Relaxed point defects in Y2Se2S (Immm)

Each is one defect in a periodic cell, named by the atoms that it adds and removes. Nearby atoms may have rearranged, and its site needn't be the most stable one. Unless it was free, the lattice is the bulk crystal's, which may come from another functional.

Y in place of one S atom (S9Se20Y21, charge +5), relaxed in r2SCAN+rVV10:
50
Lattice="3.9714 -11.3127 0 9.9284 2.8282 -6.1108 9.9284 -2.8282 6.1108" pbc="T T T"
Y 13.916 -8.433 -4.216
Y 13.912 -2.787 -4.204
Y 9.986 -2.706 -4.244
Se 9.807 -5.589 -4.072
Se 13.919 0.054 -3.961
Se 9.932 0.078 -3.902
Se 13.894 -5.611 -3.807
Se 7.977 -8.443 -2.134
Y 11.656 -5.527 -2.135
Y 16.138 -5.517 -2.141
Se 8.046 -2.793 -2.083
Se 11.915 -2.794 -2.135
Se 15.88 -2.784 -2.141
Se 11.943 -8.388 -2.024
Se 15.874 -8.387 -2.017
Y 12.008 -0.03 -1.969
Y 7.915 -5.652 -1.899
Y 3.96 0.021 -1.902
Y 7.886 -0.003 -1.938
Y 15.893 0.053 -1.893
S 5.963 -11.265 0.033
S 9.93 -11.296 0.005
S 17.872 -11.296 0.019
S 13.91 -11.218 0.009
Y 13.909 -8.628 -0.001
S 5.942 -5.572 -0.036
S 9.924 -5.589 -0.029
S 17.874 -5.591 -0.029
S 21.848 -11.241 0.053
Y 7.984 -11.292 1.88
Y 19.825 -11.271 1.878
Y 7.901 -5.559 1.895
Y 11.857 -11.364 1.992
Y 15.953 -11.359 1.993
Se 8.052 -8.429 2.026
Se 11.94 -8.396 2.016
Se 15.868 -8.399 2.023
Y 11.644 -5.523 2.088
Y 16.142 -5.523 2.061
Se 11.895 -2.793 2.138
Se 15.89 -2.772 2.141
Se 7.95 -2.783 2.174
Se 13.907 -5.617 3.735
Se 13.911 -11.234 3.946
Se 9.912 -11.248 3.977
Se 9.833 -5.607 4.048
Y 9.947 -8.454 4.196
Y 13.9 -8.424 4.208
Y 9.909 -2.727 4.247
S 11.934 -8.416 6.068

Y in place of one S atom (S9Se20Y21, charge +4, atomic moments summing to 0.4 μB), loosely relaxed in r2SCAN+rVV10:
50
Lattice="3.9714 -11.3127 0 9.9284 2.8282 -6.1108 9.9284 -2.8282 6.1108" pbc="T T T"
Y 13.913 -8.434 -4.225
Y 13.912 -2.789 -4.206
Y 9.967 -2.731 -4.227
Se 9.876 -5.602 -4.009
Se 13.917 0.054 -3.959
Se 13.894 -5.612 -3.869
Se 9.931 0.071 -3.917
Se 7.976 -8.441 -2.129
Se 11.928 -8.42 -2.061
Se 15.888 -8.416 -2.056
Se 7.981 -2.803 -2.139
Se 11.921 -2.792 -2.132
Se 15.877 -2.778 -2.14
Y 11.762 -5.541 -2.041
Y 16.033 -5.527 -2.045
Y 11.989 -0.023 -1.969
Y 7.94 -5.641 -1.899
Y 3.96 0.025 -1.904
Y 7.896 -0.014 -1.949
Y 15.893 0.052 -1.9
S 5.964 -11.268 0.031
S 9.936 -11.292 -0.003
S 17.868 -11.286 0.009
S 21.848 -11.253 0.042
S 13.907 -11.125 0.01
Y 13.907 -8.459 -0.008
S 5.953 -5.589 -0.033
S 9.923 -5.591 -0.019
S 17.879 -5.601 -0.016
Y 7.989 -11.287 1.884
Y 19.821 -11.264 1.88
Y 7.918 -5.585 1.904
Y 11.859 -11.357 1.983
Y 15.954 -11.346 1.985
Se 11.928 -8.422 2.048
Y 11.761 -5.537 2.006
Y 16.026 -5.53 1.983
Se 7.987 -8.443 2.093
Se 15.882 -8.418 2.05
Se 11.904 -2.79 2.133
Se 15.881 -2.765 2.141
Se 7.949 -2.79 2.167
Se 13.905 -5.616 3.82
Se 13.91 -11.244 3.941
Se 9.914 -11.251 3.98
Se 9.899 -5.613 3.983
Y 9.923 -8.446 4.2
Y 13.9 -8.425 4.218
Y 9.918 -2.747 4.228
S 11.923 -8.424 6.073

Y in place of one Se atom (S10Se19Y21, charge +3), loosely relaxed in r2SCAN+rVV10:
50
Lattice="3.9714 -11.3127 0 9.9284 2.8282 -6.1108 9.9284 -2.8282 6.1108" pbc="T T T"
Y 13.857 -8.464 -4.266
Y 13.859 -2.806 -4.271
Y 9.937 -2.721 -4.215
Se 9.86 -5.647 -4.112
Se 13.847 -5.661 -4.011
Se 9.885 0.05 -3.976
Se 13.849 0.013 -3.943
Se 7.922 -8.477 -2.203
Se 11.94 -8.475 -2.173
Se 15.845 -2.869 -2.214
Se 7.915 -2.834 -2.236
Se 11.888 -2.824 -2.201
Y 11.908 -5.658 -1.953
Y 15.796 -5.641 -2.028
Y 15.904 -0.087 -2.008
Y 11.834 -0.036 -1.983
Y 7.901 -5.651 -1.927
Y 3.919 0.003 -1.943
Y 7.893 -0.008 -1.922
Y 17.82 -8.487 -0.081
S 17.824 -5.77 -0.067
S 5.91 -5.659 -0.09
S 13.875 -5.679 -0.066
S 9.896 -5.638 -0.089
S 13.877 -11.295 -0.029
S 17.834 -11.206 -0.027
S 1.941 -0.018 -0.027
S 5.897 -0.021 0.013
S 17.848 -0.008 -0.023
Y 7.906 -5.677 1.84
Y 19.884 -11.381 1.942
Y 7.862 -11.318 1.859
Y 11.897 -11.329 1.859
Y 11.872 -5.669 1.858
Y 15.79 -5.584 1.921
Y 15.795 -11.406 1.952
Se 15.853 -8.488 2.003
Se 7.887 -8.505 2.109
Se 11.888 -8.506 2.069
Se 11.885 -2.85 2.106
Se 7.907 -2.831 2.098
Se 15.851 -2.825 2.113
Se 13.838 -11.299 3.943
Se 13.852 -5.668 3.909
Se 9.878 -5.644 3.892
Se 9.868 -11.319 3.983
Y 9.93 -8.404 4.062
Y 9.89 -2.826 4.141
Y 13.818 -8.479 4.154
S 11.861 -8.46 6.046

Y in place of one Se atom (S10Se19Y21, charge +5), loosely relaxed in r2SCAN+rVV10:
50
Lattice="3.9714 -11.3127 0 9.9284 2.8282 -6.1108 9.9284 -2.8282 6.1108" pbc="T T T"
Y 13.823 -8.495 -4.467
Y 13.936 -2.843 -4.273
Y 9.965 -2.836 -4.226
Se 9.951 -5.671 -4
Se 14.034 -5.74 -3.864
Se 10.088 0.057 -3.872
Se 13.815 0.065 -3.927
Se 11.98 -2.952 -2.176
Se 15.887 -2.682 -2.206
Se 8.027 -8.489 -2.142
Se 12.105 -8.528 -2.135
Se 8.015 -2.854 -2.142
Y 11.896 -5.688 -1.995
Y 7.971 -0.085 -2.006
Y 4.001 -0.011 -1.994
Y 15.852 0.102 -1.966
Y 8.007 -5.673 -1.92
Y 15.946 -5.298 -1.853
Y 12.01 -0.325 -1.86
S 5.972 -5.654 -0.062
S 6.037 0.015 -0.075
S 17.855 0.013 -0.065
S 13.952 -11.168 -0.001
S 17.876 -11.223 0.013
S 13.938 -5.819 -0.002
S 9.958 -5.704 -0.032
S 17.865 -5.69 0.02
S 2.014 0.003 -0.027
Y 13.753 -8.492 0.186
Y 8.106 -11.297 1.689
Y 19.847 -11.306 1.872
Y 7.966 -5.672 1.859
Y 11.901 -11.426 1.969
Y 15.955 -11.353 2.016
Se 15.877 -8.478 2.045
Y 11.857 -5.562 1.957
Y 15.946 -5.598 2.005
Se 11.857 -8.49 2.101
Se 7.932 -2.845 2.095
Se 11.941 -2.808 2.07
Se 15.942 -2.813 2.089
Se 7.859 -8.535 2.219
Se 9.867 -11.26 3.904
Se 9.915 -5.655 3.941
Se 13.898 -5.655 3.933
Se 13.903 -11.307 3.952
Y 9.93 -2.818 4.101
Y 9.865 -8.462 4.229
Y 13.901 -8.476 4.23
S 11.925 -8.501 6.072

Y in place of one Se atom (S10Se19Y21, charge +4, atomic moments summing to 0.4 μB), relaxed in r2SCAN+rVV10:
50
Lattice="3.9714 -11.3127 0 9.9284 2.8282 -6.1108 9.9284 -2.8282 6.1108" pbc="T T T"
Y 13.778 -8.462 -4.367
Y 13.862 -2.811 -4.296
Y 9.936 -2.723 -4.222
Se 9.909 -5.654 -4.078
Se 13.876 -5.678 -3.977
Se 9.939 0.059 -3.961
Se 13.79 0.039 -3.931
Se 7.93 -8.486 -2.194
Se 11.955 -8.498 -2.202
Se 11.894 -2.887 -2.209
Se 7.931 -2.833 -2.227
Se 15.828 -2.791 -2.213
Y 15.792 -5.485 -1.972
Y 3.914 -0.003 -1.975
Y 15.885 -0.032 -2.037
Y 7.908 -5.655 -1.923
Y 11.921 -5.707 -1.92
Y 11.83 -0.18 -1.927
Y 7.919 -0.017 -1.942
S 17.819 -5.785 -0.058
S 5.913 -5.653 -0.089
S 9.889 -5.668 -0.077
S 17.81 0.009 -0.064
S 13.877 -11.271 -0.017
S 17.832 -11.184 -0.034
Y 17.903 -8.484 0.041
S 13.883 -5.714 -0.046
S 1.935 -0.01 -0.031
S 5.919 -0.006 -0.036
Y 7.935 -11.309 1.75
Y 7.908 -5.666 1.842
Y 19.87 -11.399 1.941
Y 11.895 -11.312 1.86
Y 11.868 -5.668 1.871
Y 15.795 -5.602 1.946
Y 15.807 -11.395 1.966
Se 15.859 -8.492 2.01
Se 7.839 -8.518 2.148
Se 11.877 -8.499 2.074
Se 7.89 -2.819 2.074
Se 11.881 -2.844 2.085
Se 15.865 -2.838 2.099
Se 13.829 -11.308 3.936
Se 13.847 -5.669 3.924
Se 9.868 -5.643 3.898
Se 9.805 -11.298 3.978
Y 13.818 -8.484 4.149
Y 9.925 -8.397 4.068
Y 9.879 -2.831 4.106
S 11.86 -8.479 6.045
